Relaxed structures from a DFT study of an interstitial O2 molecule in amorphous Ga-Zn oxide (Ga:Zn = 1:1)

They can include metastable forms and reference structures, such as a clean host or a free molecule. Learned potentials proposed many of the starting structures, and made any amorphous part.

A periodic cell (Ga36O92Zn36, net moment 2 μB), relaxed in r2SCAN:
164
Lattice="12.7133 0 0 0 12.7133 0 0 0 12.7133" pbc="T T T"
O 2.968 1.533 0.143
Zn 3.671 8.978 0.054
Zn 2.65 12.185 0.148
Ga 6.926 9.318 0.259
O 9.584 3.699 0.352
Ga 4.463 6.039 0.41
O 5.239 9.865 0.617
O 8.041 10.738 0.575
O 12.528 9.093 0.738
Ga 1.463 2.362 0.841
O 2.985 4.997 0.833
O 0.402 6.454 0.832
Zn 5.008 1.796 0.857
O 5.786 12.631 1.027
O 7.047 2.518 1.106
Zn 12.388 12.267 1.125
Ga 7.688 12.473 1.148
O 7.525 7.949 1.323
O 10.307 1.472 1.548
Ga 6.377 4.16 1.514
O 10.745 11.318 1.456
O 0.259 1.249 1.567
O 2.99 8.139 1.682
Zn 9.344 8.259 1.716
Zn 9.546 4.918 1.817
Zn 1.156 7.931 1.845
Ga 4.969 11.15 1.924
O 3.153 11.413 1.888
O 10.403 6.639 2.031
O 4.813 3.316 2.214
O 5.131 6.339 2.166
Ga 11.757 9.827 2.338
O 1.768 3.146 2.477
O 10.431 1.415 2.747
Ga 3.143 4.29 2.739
O 7.59 4.926 2.682
Zn 6.948 6.82 2.74
O 0.228 11.145 2.713
O 8.174 12.611 2.881
Ga 3.818 7.32 3.078
O 10.031 9.47 3.113
O 12.596 8.293 3.336
Ga 1.908 11.309 3.312
Zn 9.814 11.663 3.283
O 5.986 10.736 3.362
Zn 0.807 1.614 3.461
O 9.931 4.008 3.511
Ga 11.484 6.787 3.514
O 2.764 5.906 3.609
O 12.517 5.305 3.797
Ga 5.169 2.473 3.908
O 4.946 0.7 4.06
Zn 6.653 12.44 4.083
O 1.876 0.199 4.154
Ga 8.243 3.78 4.196
O 2.06 9.75 4.327
Ga 11.506 3.933 4.443
O 4.553 8.372 4.356
Zn 6.34 9.204 4.398
O 6.877 2.617 4.51
O 3.786 3.509 4.504
O 7.597 7.643 4.454
O 12.247 2.323 4.703
Zn 9.485 8.59 4.777
Zn 1.388 5.61 4.902
O 10.522 12.188 4.985
Zn 3.41 0.303 5.247
O 10.733 7.174 5.156
Zn 0.492 8.893 5.174
Ga 3.545 9.598 5.343
Zn 10.887 1.225 5.6
O 8.178 4.911 5.692
O 9.226 2.437 5.752
O 3.912 11.273 5.908
Ga 7.471 6.579 5.988
O 7.076 12.385 6.063
Zn 7.521 1.578 6.171
Ga 3.081 3.335 6.179
O 1.501 4.194 6.201
O 0.917 7.095 6.154
O 11.219 4.513 6.286
O 6.301 9.584 6.334
O 9.505 9.746 6.273
Zn 11.128 10.965 6.311
O 3.044 1.573 6.734
Ga 9.495 3.983 6.725
Zn 11.653 6.438 6.672
O 5.699 6.598 6.727
O 12.706 9.948 6.683
Zn 8.124 10.954 6.798
O 3.499 8.55 6.934
Zn 5.53 11.425 6.861
Zn 0.033 3.357 7.154
O 4.481 3.807 7.333
Ga 5.348 8.376 7.324
O 11.516 1.878 7.404
O 8.39 6.999 7.485
Ga 2.171 7.372 7.478
O 6.911 2.165 7.929
Zn 9.124 8.673 7.925
Ga 4.926 5.437 7.971
O 10.829 11.842 8.136
Zn 5.045 2.15 8.166
Zn 0.993 10.34 8.251
Zn 2.258 1.092 8.4
O 3.152 6.03 8.383
O 9.021 4.099 8.473
O 11.69 6.293 8.636
O 8.172 10.256 8.629
O 5.194 11.015 8.719
Ga 10.894 0.87 8.768
O 1.271 8.279 8.814
O 1.05 3.644 8.907
Zn 7.872 5.744 8.889
O 2.075 11.829 8.853
O 5.748 8.475 9.075
O 10.641 8.878 9.138
Ga 8.158 2.603 9.194
O 4.106 0.977 9.295
Ga 12.194 7.915 9.346
O 9.138 1.045 9.477
O 6.011 5.485 9.488
Ga 10.855 10.658 9.523
Ga 2.427 4.689 9.554
Ga 6.651 10.099 9.635
Ga 3.804 11.808 9.554
Ga 10.711 5.38 9.995
O 12.655 10.598 10.054
O 12 1.032 10.21
O 9.099 6.269 10.217
O 1.756 1.52 10.34
Ga 0.178 2.694 10.284
O 11.239 3.619 10.289
O 3.78 3.684 10.308
Zn 5.747 7.26 10.539
Zn 0.714 12.443 10.492
Zn 2.068 7.665 10.697
O 6.953 11.672 10.694
O 7.608 3.19 10.826
Ga 8.587 12.486 10.751
O 1.799 5.8 10.89
Ga 3.511 1.903 10.957
Zn 5.724 3.865 10.967
O 9.962 11.309 10.967
O 12.643 8.11 11.113
Zn 8.915 7.827 11.187
O 7.158 8.73 11.2
O 3.865 11.897 11.373
O 2.314 9.339 11.514
O 5.271 1.88 11.623
O 11.274 5.831 11.733
Zn 5.635 12.632 11.656
O 4.326 7.284 11.812
Ga 0.562 9.857 11.784
O 0.596 3.516 12.279
Zn 11.265 3.955 12.265
O 0.83 11.671 12.334
O 8.429 0.706 12.377
Ga 8.258 2.58 12.454
O 10.081 8.473 12.546
O 5.871 4.932 12.635
Ga 1.386 5.253 12.609
Ga 11.721 7.387 12.615
Zn 9.887 10.469 12.693

A periodic cell (Ga36O92Zn36, net moment 2 μB), relaxed in HSE06:
164
Lattice="12.7133 0 0 0 12.7133 0 0 0 12.7133" pbc="T T T"
O 2.958 1.537 0.136
Zn 3.676 8.949 0.07
Zn 2.659 12.189 0.149
Ga 6.925 9.313 0.263
O 9.582 3.692 0.352
Ga 4.469 6.028 0.423
O 5.241 9.861 0.618
O 8.039 10.732 0.565
O 12.53 9.095 0.725
Ga 1.46 2.362 0.843
O 2.986 5 0.844
O 0.406 6.46 0.818
Zn 5.008 1.789 0.856
O 5.789 12.622 1.023
O 7.046 2.514 1.098
Zn 12.404 12.258 1.128
Ga 7.686 12.462 1.139
O 7.53 7.95 1.329
O 10.298 1.429 1.5
Ga 6.379 4.147 1.519
O 10.757 11.305 1.454
O 0.262 1.248 1.566
O 2.987 8.136 1.706
Zn 9.352 8.244 1.716
Zn 9.541 4.9 1.829
Zn 1.152 7.931 1.838
Ga 4.971 11.143 1.919
O 3.16 11.418 1.894
O 10.389 6.623 2.058
O 4.819 3.309 2.22
O 5.131 6.339 2.172
Ga 11.762 9.822 2.33
O 1.78 3.14 2.474
O 10.415 1.483 2.682
Ga 3.15 4.281 2.741
O 7.582 4.916 2.685
Zn 6.951 6.813 2.739
O 0.244 11.126 2.698
O 8.178 12.597 2.867
Ga 3.817 7.307 3.087
O 10.042 9.462 3.108
O 12.593 8.291 3.33
Ga 1.912 11.307 3.312
Zn 9.815 11.65 3.282
O 5.986 10.726 3.353
Zn 0.809 1.614 3.461
O 9.919 4.011 3.533
Ga 11.482 6.792 3.52
O 2.776 5.889 3.619
O 12.506 5.309 3.812
Ga 5.175 2.473 3.911
O 4.953 0.706 4.056
Zn 6.653 12.427 4.074
O 1.875 0.193 4.154
Ga 8.232 3.79 4.209
O 2.063 9.756 4.332
O 4.54 8.366 4.362
Zn 6.321 9.199 4.409
O 6.876 2.625 4.517
O 3.795 3.503 4.505
Ga 11.497 3.938 4.451
O 7.588 7.639 4.461
O 12.237 2.331 4.687
Zn 9.486 8.587 4.776
Zn 1.388 5.6 4.903
O 10.545 12.19 4.969
Zn 3.413 0.304 5.238
O 10.745 7.184 5.161
Zn 0.5 8.892 5.173
Ga 3.542 9.596 5.345
Zn 10.889 1.23 5.591
O 8.17 4.918 5.7
O 9.222 2.436 5.763
O 3.913 11.27 5.895
Ga 7.461 6.584 5.996
O 7.075 12.379 6.053
Zn 7.517 1.573 6.175
Ga 3.093 3.34 6.178
O 1.507 4.176 6.195
O 0.93 7.091 6.157
O 11.208 4.511 6.293
O 6.289 9.581 6.341
O 9.499 9.755 6.262
Zn 11.125 10.971 6.315
O 3.083 1.581 6.739
Ga 9.485 3.98 6.725
Zn 11.664 6.431 6.669
O 5.695 6.608 6.744
O 0.003 9.965 6.671
Zn 8.117 10.951 6.801
O 3.498 8.552 6.935
Zn 5.523 11.422 6.855
Zn 0.031 3.362 7.159
O 4.479 3.826 7.335
Ga 5.341 8.382 7.337
O 11.529 1.869 7.403
O 8.371 7.011 7.49
Ga 2.175 7.375 7.48
O 6.895 2.13 7.936
Zn 9.127 8.683 7.917
Ga 4.924 5.447 7.983
Zn 5.025 2.149 8.144
O 10.83 11.852 8.143
Zn 0.994 10.354 8.243
Zn 2.267 1.085 8.395
O 3.148 6.034 8.387
O 8.99 4.078 8.46
O 11.695 6.31 8.64
O 8.156 10.251 8.625
O 5.194 11.041 8.719
Ga 10.892 0.877 8.767
O 1.274 8.284 8.808
O 1.051 3.659 8.913
Zn 7.886 5.737 8.893
O 2.08 11.836 8.851
O 5.715 8.502 9.091
O 10.666 8.904 9.097
Ga 8.139 2.587 9.19
O 4.1 0.984 9.304
Ga 12.198 7.935 9.332
O 9.137 1.044 9.477
O 6.013 5.502 9.489
Ga 10.867 10.668 9.524
Ga 2.428 4.695 9.562
Ga 6.64 10.111 9.627
Ga 3.803 11.82 9.556
Ga 10.736 5.402 10.005
O 12.662 10.607 10.056
O 11.999 1.048 10.203
O 9.118 6.27 10.212
O 1.751 1.533 10.334
Ga 0.18 2.703 10.279
O 11.254 3.642 10.288
O 3.777 3.687 10.308
Zn 5.742 7.272 10.545
Zn 0.71 12.457 10.496
Zn 2.051 7.67 10.686
O 6.956 11.669 10.691
Ga 8.587 12.481 10.747
O 7.6 3.174 10.822
O 1.81 5.801 10.902
Ga 3.505 1.909 10.956
Zn 5.721 3.864 10.978
O 9.96 11.306 10.96
O 12.641 8.123 11.097
Zn 8.893 7.792 11.23
O 7.155 8.713 11.211
O 3.866 11.895 11.369
O 2.314 9.325 11.533
O 5.259 1.879 11.626
O 11.275 5.841 11.742
Zn 5.633 12.633 11.652
O 4.335 7.271 11.832
Ga 0.576 9.865 11.781
O 0.599 3.522 12.289
Zn 11.26 3.962 12.259
O 0.839 11.673 12.328
O 8.415 0.702 12.369
Ga 8.256 2.576 12.449
O 5.87 4.923 12.649
Ga 1.393 5.252 12.614
Ga 11.737 7.4 12.599
O 10.088 8.464 12.552
Zn 9.886 10.468 12.69

A periodic cell (Ga36O92Zn36, charge -1, net moment 1 μB), relaxed in r2SCAN:
164
Lattice="12.7133 0 0 0 12.7133 0 0 0 12.7133" pbc="T T T"
Zn 3.705 8.994 0.015
Zn 2.742 12.176 0.071
O 2.983 1.518 0.222
Ga 4.483 6.044 0.345
Ga 6.969 9.253 0.25
O 9.628 3.59 0.396
O 8.103 10.698 0.432
O 5.288 9.841 0.572
O 12.603 9.106 0.678
Ga 1.448 2.364 0.837
O 2.991 5.034 0.791
O 0.397 6.453 0.806
O 5.889 12.575 0.912
Zn 4.997 1.784 0.965
Ga 7.772 12.428 1.01
O 7.02 2.512 1.072
Zn 12.462 12.323 1.064
O 10.839 11.31 1.323
O 7.602 7.956 1.38
O 0.118 1.358 1.549
Ga 6.328 4.136 1.545
O 3.008 8.139 1.617
Zn 9.417 8.266 1.72
Zn 9.526 4.853 1.829
Zn 1.189 7.915 1.8
O 3.233 11.318 1.788
Ga 5.092 11.132 1.909
O 5.175 6.414 2.088
O 10.348 6.585 2.075
O 4.797 3.406 2.273
Ga 11.852 9.843 2.267
O 1.753 3.184 2.456
O 8.428 0.019 2.669
Ga 3.185 4.272 2.72
O 7.589 4.87 2.696
Zn 7.003 6.77 2.72
O 0.293 11.197 2.658
Ga 3.854 7.339 3.009
O 4.546 1.027 3.093
O 10.128 9.506 3.067
O 6.413 10.564 3.11
Zn 10.025 11.727 3.112
Ga 2.003 11.326 3.227
O 12.626 8.291 3.274
Zn 0.812 1.645 3.426
O 9.911 3.854 3.459
Ga 11.501 6.797 3.48
O 5.069 12.581 3.482
O 2.819 5.918 3.568
O 12.517 5.3 3.728
O 1.998 0.26 4.021
Zn 7.165 12.163 3.951
Ga 8.212 3.665 4.179
O 2.065 9.75 4.23
O 4.565 8.448 4.261
Zn 6.39 9.143 4.348
Ga 5.037 2.349 4.439
O 6.841 2.449 4.427
Ga 11.482 3.947 4.38
O 7.639 7.591 4.451
O 3.645 3.497 4.58
O 12.28 2.357 4.71
Zn 9.53 8.581 4.712
Zn 1.391 5.693 4.809
O 10.593 12.208 4.855
O 10.795 7.197 5.136
Zn 0.49 8.945 5.119
Ga 3.527 9.611 5.286
Zn 10.832 1.243 5.499
Zn 2.918 0.371 5.675
O 9.18 2.425 5.656
O 8.112 4.837 5.671
O 3.787 11.333 5.759
O 7.22 12.33 5.857
O 4.774 1.257 5.995
Ga 7.472 6.534 5.975
Zn 7.505 1.531 6.144
O 0.924 7.181 6.085
Ga 2.892 3.42 6.249
O 11.175 4.518 6.194
O 6.244 9.65 6.248
O 9.511 9.736 6.207
Zn 11.094 10.987 6.248
O 1.41 4.453 6.265
Zn 5.416 11.897 6.536
Zn 11.725 6.378 6.628
O 0.037 10.067 6.589
O 2.035 1.808 6.707
Ga 9.501 3.933 6.687
O 5.69 6.639 6.74
Zn 7.971 10.771 6.684
Zn 0.119 3.128 6.893
O 3.501 8.567 6.863
O 11.36 1.947 7.313
Ga 5.343 8.446 7.287
O 4.311 3.828 7.401
Ga 2.168 7.394 7.427
O 8.373 7.004 7.466
Zn 5.082 2.047 7.828
O 6.97 2.154 7.895
Zn 9.166 8.66 7.891
Ga 4.889 5.458 7.966
O 10.865 11.863 8.066
Zn 1.018 10.417 8.183
O 9.034 4.09 8.432
O 3.141 6.098 8.41
O 5.21 11.373 8.439
O 8.149 10.248 8.544
Zn 2.075 1.424 8.554
O 11.759 6.287 8.604
Ga 10.898 0.889 8.693
O 1.308 8.34 8.757
O 2.045 11.965 8.758
O 1.149 3.536 8.912
Zn 7.886 5.726 8.87
O 10.739 8.915 8.984
O 5.61 8.715 9.072
O 3.988 1.214 9.168
Ga 8.173 2.608 9.179
Ga 12.256 7.926 9.286
O 9.163 1.049 9.437
O 6.01 5.558 9.449
Ga 6.533 10.354 9.357
Ga 10.923 10.673 9.443
Ga 3.791 12.04 9.377
Ga 2.431 4.706 9.558
Ga 10.777 5.379 9.954
O 12.705 10.628 10.01
O 12.068 1.047 10.073
O 9.161 6.245 10.148
Ga 0.19 2.724 10.325
O 11.257 3.62 10.29
O 1.751 1.546 10.547
O 3.759 3.795 10.458
Zn 5.767 7.364 10.487
Zn 0.763 12.457 10.452
Zn 2.2 7.664 10.647
O 6.947 11.71 10.593
Ga 8.617 12.469 10.677
O 7.614 3.2 10.807
O 1.706 5.832 10.834
O 9.984 11.283 10.875
Ga 3.528 1.98 10.999
Zn 5.731 3.881 10.985
O 12.663 8.142 11.055
O 3.885 11.988 11.206
Zn 8.899 7.651 11.305
O 7.184 8.497 11.28
O 2.363 9.359 11.455
Zn 5.649 12.669 11.616
O 5.262 1.899 11.66
O 11.271 5.833 11.714
O 4.261 7.262 11.709
Ga 0.62 9.871 11.727
O 8.496 0.709 12.292
O 0.594 3.54 12.276
Zn 11.26 3.966 12.277
O 0.895 11.685 12.297
Ga 8.251 2.574 12.444
Ga 11.781 7.398 12.54
O 10.136 8.428 12.54
O 5.918 4.954 12.635
Ga 1.403 5.268 12.574
Zn 9.95 10.416 12.593

A periodic cell (Ga36O92Zn36, charge -1, net moment 1 μB), relaxed in HSE06:
164
Lattice="12.7133 0 0 0 12.7133 0 0 0 12.7133" pbc="T T T"
Zn 3.713 8.96 0.019
Zn 2.741 12.187 0.071
O 2.985 1.527 0.23
Ga 6.971 9.236 0.261
O 9.634 3.584 0.388
Ga 4.495 6.034 0.355
O 8.095 10.69 0.422
O 5.292 9.841 0.553
O 12.607 9.111 0.66
Ga 1.45 2.369 0.837
O 2.995 5.041 0.797
O 0.406 6.465 0.793
O 5.89 12.568 0.914
Zn 4.995 1.794 0.952
Ga 7.769 12.415 1.003
O 7.024 2.51 1.067
Zn 12.464 12.32 1.056
O 10.845 11.3 1.313
O 7.6 7.981 1.43
O 0.124 1.356 1.54
Ga 6.331 4.125 1.554
O 3.012 8.15 1.64
Zn 9.428 8.243 1.723
Zn 9.521 4.827 1.841
Zn 1.193 7.922 1.789
O 3.235 11.331 1.795
Ga 5.085 11.12 1.89
O 5.175 6.417 2.095
O 10.33 6.562 2.111
O 4.797 3.409 2.27
Ga 11.857 9.837 2.252
O 1.76 3.18 2.456
O 0.3 11.183 2.636
Ga 3.189 4.269 2.716
O 7.585 4.86 2.703
Zn 7.005 6.757 2.732
O 8.424 12.703 2.661
Ga 3.852 7.33 3.016
O 4.569 1.042 3.104
O 10.145 9.495 3.06
O 6.362 10.564 3.126
Zn 10.034 11.721 3.098
Ga 1.997 11.323 3.229
O 12.63 8.291 3.261
Zn 0.809 1.641 3.416
O 9.895 3.819 3.462
Ga 11.506 6.806 3.482
O 5.045 12.612 3.475
O 2.823 5.908 3.567
O 12.504 5.299 3.729
Zn 7.169 12.134 3.945
O 1.974 0.247 4.03
Ga 8.2 3.669 4.193
O 2.064 9.757 4.239
O 4.544 8.433 4.279
O 6.826 2.467 4.445
Ga 11.462 3.955 4.372
Zn 6.364 9.13 4.354
Ga 5.03 2.36 4.465
O 7.632 7.593 4.465
O 3.647 3.507 4.587
O 12.269 2.366 4.703
Zn 9.54 8.578 4.714
Zn 1.389 5.681 4.8
O 10.608 12.204 4.839
O 10.829 7.218 5.142
Zn 0.495 8.936 5.121
Ga 3.52 9.611 5.296
Zn 10.8 1.244 5.474
Zn 2.892 0.363 5.68
O 9.159 2.425 5.655
O 8.109 4.845 5.674
O 3.761 11.326 5.783
O 7.205 12.329 5.844
O 4.752 1.263 6.001
Ga 7.468 6.539 5.985
Zn 7.49 1.526 6.148
O 0.945 7.173 6.085
O 1.398 4.437 6.25
O 11.151 4.517 6.174
O 9.5 9.746 6.195
Zn 11.09 10.991 6.249
Ga 2.895 3.433 6.254
O 6.228 9.654 6.253
Zn 5.397 11.902 6.525
Zn 11.747 6.353 6.623
O 0.039 10.075 6.581
O 2.024 1.823 6.706
Ga 9.493 3.926 6.683
Zn 7.957 10.77 6.674
Zn 0.136 3.031 6.768
O 5.692 6.65 6.752
O 3.505 8.566 6.873
O 11.346 1.933 7.288
Ga 5.341 8.453 7.3
O 4.317 3.843 7.394
Ga 2.176 7.394 7.43
O 8.365 7.017 7.47
Zn 5.075 2.059 7.831
O 6.962 2.111 7.912
Zn 9.161 8.678 7.885
Ga 4.895 5.467 7.972
O 10.865 11.866 8.07
Zn 1.017 10.441 8.17
O 9.008 4.064 8.417
O 3.145 6.096 8.411
O 5.196 11.409 8.439
O 8.133 10.262 8.533
Zn 2.072 1.475 8.572
O 11.772 6.304 8.605
Ga 10.899 0.893 8.68
O 1.31 8.343 8.749
O 2.037 11.989 8.757
O 1.202 3.526 8.935
Zn 7.907 5.722 8.87
O 10.745 8.932 8.966
O 5.614 8.745 9.081
O 3.973 1.236 9.172
Ga 8.166 2.591 9.179
Ga 12.256 7.949 9.268
Ga 6.517 10.395 9.329
O 9.174 1.048 9.444
O 6.021 5.574 9.44
Ga 10.928 10.681 9.445
Ga 3.775 12.068 9.375
Ga 2.453 4.713 9.578
O 12.088 1.066 10.036
Ga 10.816 5.397 9.961
O 12.707 10.631 10.007
O 9.19 6.228 10.143
Ga 0.207 2.736 10.322
O 11.289 3.642 10.29
Zn 0.765 12.467 10.445
O 3.777 3.799 10.471
Zn 5.768 7.374 10.489
O 1.751 1.553 10.581
Zn 2.173 7.676 10.63
O 6.95 11.719 10.584
Ga 8.621 12.469 10.678
O 7.617 3.179 10.81
O 1.723 5.835 10.846
O 9.982 11.279 10.871
Ga 3.527 1.988 11.009
Zn 5.743 3.872 11.005
O 12.665 8.154 11.035
O 3.878 12 11.198
Zn 8.907 7.598 11.338
O 7.199 8.432 11.326
O 2.365 9.351 11.467
Zn 5.645 12.661 11.618
O 5.259 1.891 11.657
O 11.279 5.844 11.721
O 4.274 7.249 11.725
Ga 0.632 9.881 11.72
O 8.497 0.701 12.294
O 0.602 3.551 12.29
Zn 11.266 3.973 12.272
O 0.897 11.69 12.286
Ga 8.258 2.565 12.447
Ga 11.802 7.411 12.524
Ga 1.413 5.272 12.58
O 10.146 8.415 12.551
Zn 9.941 10.407 12.589
O 5.928 4.947 12.652

A periodic cell (Ga36O92Zn36, charge -2), relaxed in r2SCAN:
164
Lattice="12.7133 0 0 0 12.7133 0 0 0 12.7133" pbc="T T T"
Zn 2.679 12.157 0.009
Zn 3.64 9.067 0.114
O 2.891 1.475 0.164
Ga 4.439 6.052 0.342
Ga 6.899 9.272 0.289
O 9.641 3.583 0.397
O 8.102 10.662 0.389
O 12.589 9.076 0.675
O 5.239 9.871 0.655
Ga 1.388 2.33 0.805
O 2.97 4.999 0.773
O 0.362 6.419 0.8
O 5.976 12.527 0.767
Ga 7.814 12.395 0.978
Zn 5 1.654 1.066
O 7.042 2.521 1.072
Zn 12.406 12.301 1.054
O 10.8 11.266 1.29
O 0.047 1.342 1.523
Ga 6.288 4.117 1.53
O 7.539 8.066 1.515
O 2.986 7.987 1.596
Zn 9.383 8.265 1.724
O 3.066 11.149 1.664
Zn 9.507 4.837 1.825
Zn 1.159 7.885 1.799
Ga 4.966 11.302 1.895
O 5.171 6.365 2.082
O 10.305 6.58 2.09
O 4.774 3.339 2.236
Ga 11.812 9.816 2.245
O 1.688 3.166 2.413
O 8.452 12.681 2.643
O 4.391 0.311 2.71
Ga 3.172 4.172 2.71
O 7.567 4.876 2.682
Zn 6.977 6.76 2.745
O 0.216 11.179 2.667
Ga 3.848 7.263 3.023
O 10.108 9.498 3.075
Zn 10.019 11.702 3.128
O 6.134 10.756 3.234
Ga 1.947 11.296 3.184
O 5.62 0.894 3.295
O 12.601 8.272 3.265
Zn 0.772 1.616 3.397
O 9.901 3.886 3.48
Ga 11.466 6.791 3.487
O 2.867 5.812 3.605
O 12.507 5.31 3.729
Zn 7.045 12.336 3.894
O 1.862 0.19 4.039
Ga 8.205 3.775 4.217
O 2.06 9.708 4.181
O 4.559 8.388 4.258
Zn 6.348 9.21 4.285
Ga 5.08 2.238 4.441
Ga 11.483 3.95 4.389
O 3.588 3.276 4.506
O 7.606 7.645 4.457
O 12.273 2.36 4.691
O 6.805 2.732 4.71
Zn 9.499 8.581 4.713
Zn 1.39 5.678 4.798
O 10.615 12.224 4.852
O 10.776 7.204 5.146
Zn 0.49 8.938 5.096
Ga 3.53 9.6 5.239
Zn 10.848 1.255 5.511
Zn 2.899 0.353 5.601
O 9.223 2.458 5.703
O 8.235 4.965 5.684
O 3.779 11.315 5.707
O 7.223 12.396 5.839
O 4.731 1.207 6.04
Ga 7.462 6.602 5.993
O 0.929 7.174 6.075
Zn 7.545 1.579 6.194
Ga 2.906 3.365 6.202
O 1.456 4.441 6.245
O 11.225 4.526 6.212
O 6.249 9.656 6.223
O 9.511 9.763 6.185
Zn 11.111 10.993 6.227
Zn 5.4 11.933 6.472
Zn 11.738 6.398 6.623
O 0.04 10.05 6.572
Zn 7.968 10.817 6.616
O 2.013 1.786 6.694
Ga 9.539 3.975 6.707
O 5.672 6.648 6.731
O 3.496 8.577 6.848
Zn 0.151 3.153 6.926
O 11.409 1.946 7.322
O 4.322 3.824 7.342
Ga 5.341 8.466 7.271
Ga 2.173 7.398 7.42
O 8.31 7.08 7.51
Zn 5.079 2.048 7.834
O 6.962 2.19 7.936
Ga 4.876 5.449 7.946
Zn 9.156 8.715 7.877
O 10.876 11.873 8.044
Zn 1.026 10.396 8.163
O 9.042 4.129 8.447
O 3.135 6.095 8.403
O 5.182 11.386 8.383
Zn 2.082 1.383 8.52
O 8.148 10.309 8.496
O 11.741 6.288 8.598
Ga 10.896 0.894 8.682
O 2.039 11.95 8.738
O 1.314 8.331 8.759
O 1.098 3.578 8.896
Zn 7.851 5.757 8.875
O 10.75 8.918 8.944
O 5.631 8.741 9.06
O 3.988 1.212 9.178
Ga 8.183 2.638 9.195
Ga 12.259 7.92 9.28
Ga 6.521 10.411 9.281
O 9.161 1.063 9.41
O 5.981 5.568 9.437
Ga 10.927 10.673 9.411
Ga 3.783 12.038 9.356
Ga 2.402 4.714 9.548
Ga 10.742 5.371 9.931
O 12.706 10.617 9.976
O 12.026 1.041 10.098
O 9.135 6.245 10.154
Ga 0.162 2.72 10.294
O 11.223 3.611 10.267
O 3.727 3.79 10.436
Zn 0.731 12.453 10.425
O 1.724 1.544 10.477
Zn 5.724 7.375 10.482
O 6.944 11.748 10.529
Ga 8.623 12.478 10.65
Zn 2.273 7.651 10.691
O 7.608 3.199 10.825
O 1.684 5.839 10.832
O 9.972 11.264 10.838
Ga 3.49 1.982 11.008
Zn 5.702 3.844 11.021
O 12.622 8.15 11.05
O 3.877 11.963 11.18
Zn 8.849 7.614 11.344
O 7.133 8.42 11.368
O 2.337 9.357 11.491
Zn 5.639 12.704 11.553
O 5.213 1.916 11.699
O 11.255 5.822 11.688
O 4.21 7.277 11.701
Ga 0.587 9.858 11.713
O 0.568 3.525 12.239
O 8.551 0.704 12.272
Zn 11.254 3.959 12.254
O 0.819 11.676 12.266
Ga 8.262 2.56 12.453
Ga 11.762 7.377 12.528
Zn 9.934 10.378 12.547
O 5.887 4.967 12.627
Ga 1.388 5.248 12.567
O 10.109 8.39 12.553
